Relaxed surfaces of NaFSr4O4 (I4/m)

Miller indices refer to the conventional cell with roughly a = 8.1 Å, c = 5.1 Å. A slab's termination, or an adsorbate's site, needn't be the most stable one. Unless it was free, the lattice is the bulk crystal's, which may come from another functional.

A (310) slab (5 F, 5 Na, 20 O and 20 Sr atoms), relaxed in PBEsol:
50
Lattice="5.0741 0 0 2.5371 12.7167 0 0 0 25.744" pbc="T T F"
Sr 2.537 5.15 7.726
Sr 2.537 10.165 7.749
O 5.074 5.139 7.839
F 2.537 2.547 7.867
O 2.537 7.646 7.878
Sr 5.074 7.68 7.861
O 5.074 10.19 7.85
O 2.537 12.61 7.887
Sr 5.074 12.632 7.852
Na 5.074 2.551 7.964
Sr 5.074 5.041 10.235
O 2.537 5.082 10.169
O 2.537 0.078 10.293
Sr 5.074 0.08 10.296
O 5.074 7.566 10.315
F 2.537 10.167 10.304
Na 5.074 10.171 10.301
O 5.074 2.549 10.426
Sr 2.537 2.603 10.418
Sr 2.537 7.547 10.36
Sr 5.074 7.713 12.798
O 2.537 12.699 12.845
Sr 5.074 12.67 12.786
O 2.537 2.503 12.891
Sr 5.074 2.46 12.946
Na 2.537 5.087 12.872
F 5.074 5.087 12.872
O 2.537 7.67 12.853
O 5.074 10.191 12.899
Sr 2.537 10.22 12.958
Sr 2.537 7.571 15.326
O 5.074 7.625 15.318
F 2.537 0.006 15.44
Na 5.074 0.003 15.443
Sr 2.537 2.627 15.384
O 5.074 2.607 15.429
Sr 5.074 10.094 15.448
Sr 5.074 5.132 15.509
O 2.537 10.095 15.451
O 2.537 5.091 15.575
Na 5.074 7.622 17.78
O 2.537 2.528 17.866
Sr 5.074 2.493 17.883
O 5.074 5.034 17.905
F 2.537 7.627 17.877
Sr 2.537 10.258 17.892
O 5.074 10.28 17.857
O 2.537 12.7 17.894
Sr 2.537 0.008 17.995
Sr 2.537 5.023 18.018

A (001) slab (5 F, 5 Na, 20 O and 20 Sr atoms), relaxed in PBEsol:
50
Lattice="8.0428 0 0 0 8.0428 0 0 0 25.5482" pbc="T T F"
Na 0 0 7.718
Sr 3.103 1.5 7.723
Sr 6.542 3.103 7.723
F 4.021 4.021 7.671
Sr 1.5 4.94 7.723
Sr 4.94 6.542 7.723
O 5.537 0.848 7.794
O 0.848 2.505 7.794
O 7.195 5.537 7.794
O 2.505 7.195 7.794
Na 4.021 4.021 10.15
Sr 5.566 0.884 10.244
O 3.184 1.558 10.2
Sr 0.884 2.477 10.244
O 6.485 3.184 10.2
O 1.558 4.859 10.2
Sr 7.159 5.566 10.244
O 4.859 6.485 10.2
Sr 2.477 7.159 10.244
F 0 0 10.294
Na 0 0 12.774
O 5.554 0.831 12.774
Sr 3.138 1.552 12.774
O 0.831 2.489 12.774
Sr 6.491 3.138 12.774
F 4.021 4.021 12.774
Sr 1.552 4.905 12.774
O 7.212 5.554 12.774
Sr 4.905 6.491 12.774
O 2.489 7.212 12.774
F 0 0 15.254
Sr 5.566 0.884 15.304
O 3.184 1.558 15.348
Sr 0.884 2.477 15.304
O 6.485 3.184 15.348
O 1.558 4.859 15.348
Sr 7.159 5.566 15.304
O 4.859 6.485 15.348
Sr 2.477 7.159 15.304
Na 4.021 4.021 15.398
Na 0 0 17.83
O 5.537 0.848 17.754
Sr 3.103 1.5 17.825
O 0.848 2.505 17.754
Sr 6.542 3.103 17.825
Sr 1.5 4.94 17.825
O 7.195 5.537 17.754
Sr 4.94 6.542 17.825
O 2.505 7.195 17.754
F 4.021 4.021 17.877

A (100) slab (6 F, 6 Na, 24 O and 24 Sr atoms), relaxed in PBEsol:
60
Lattice="5.0741 0 0 0 16.0855 0 0 0 27.4641" pbc="T T F"
F 2.537 15.905 7.876
Na 0 15.767 8.018
O 0 5.385 8.637
Sr 2.537 5.409 8.593
O 0 13.601 8.698
Sr 2.537 13.596 8.663
Sr 0 11.271 9.301
Sr 0 3.176 9.377
O 2.537 11.322 9.391
O 2.537 3.253 9.471
O 0 0.799 10.131
Sr 2.537 0.881 10.125
O 0 9.027 10.233
Sr 2.537 9.053 10.181
Sr 0 6.615 10.691
O 2.537 6.586 10.699
O 2.537 14.504 10.933
Sr 0 14.518 10.955
F 0 3.981 11.723
Na 2.537 3.953 11.748
F 0 12.073 11.761
Na 2.537 12.097 11.755
O 2.537 9.583 12.538
Sr 0 1.531 12.616
O 2.537 1.524 12.578
Sr 0 9.606 12.621
Sr 2.537 7.148 13.148
O 0 7.204 13.206
Sr 2.537 15.201 13.322
O 0 15.258 13.367
O 2.537 4.849 14.098
Sr 0 4.906 14.142
O 2.537 12.903 14.258
Sr 0 12.959 14.316
Sr 2.537 2.491 14.849
Sr 2.537 10.501 14.843
O 0 2.498 14.886
O 0 10.524 14.926
F 2.537 0.04 15.742
Na 0 0.068 15.716
Na 0 8.01 15.709
F 2.537 8.033 15.703
O 0 5.603 16.531
Sr 2.537 5.589 16.509
O 0 13.521 16.765
Sr 2.537 13.492 16.773
O 2.537 11.08 17.231
Sr 0 3.141 17.339
O 2.537 3.222 17.333
Sr 0 11.054 17.283
O 0 0.768 17.994
Sr 2.537 0.845 18.088
O 0 8.785 18.073
Sr 2.537 8.836 18.163
Sr 0 6.511 18.802
O 2.537 6.506 18.766
O 2.537 14.721 18.828
Sr 0 14.698 18.871
Na 2.537 4.339 19.446
F 0 4.202 19.588

A (110) slab (3 F, 3 Na, 12 O and 12 Sr atoms), relaxed in PBEsol with the first 14 atoms held:
30
Lattice="5.0741 0 0 2.5371 5.6871 0 0 0 31.3349" pbc="T T F"
O 5.074 3.355 12.228
Sr 2.537 3.311 12.261
F 0 0 13.387
Na 2.537 0 13.387
O 2.537 2.332 14.546
Sr 5.074 2.376 14.513
O 5.074 4.528 15.719
Sr 2.537 4.561 15.763
Sr 2.537 1.126 16.698
O 5.074 1.159 16.742
Sr 5.074 3.311 17.948
O 2.537 3.355 17.915
Na 0 0 19.074
F 2.537 0 19.074
F 2.537 0.12 7.844
Na 5.074 0.203 8.003
Sr 2.537 2.3 8.87
O 5.074 2.249 8.973
O 2.537 4.507 9.964
Sr 5.074 4.501 9.973
O 2.537 1.177 11.034
Sr 5.074 1.102 11.073
Sr 2.537 2.339 20.193
O 5.074 2.264 20.21
O 2.537 4.368 21.63
Sr 5.074 4.47 21.601
O 2.537 1.127 22.341
Sr 5.074 1.065 22.327
O 5.074 3.097 23.546
Sr 2.537 3.062 23.664
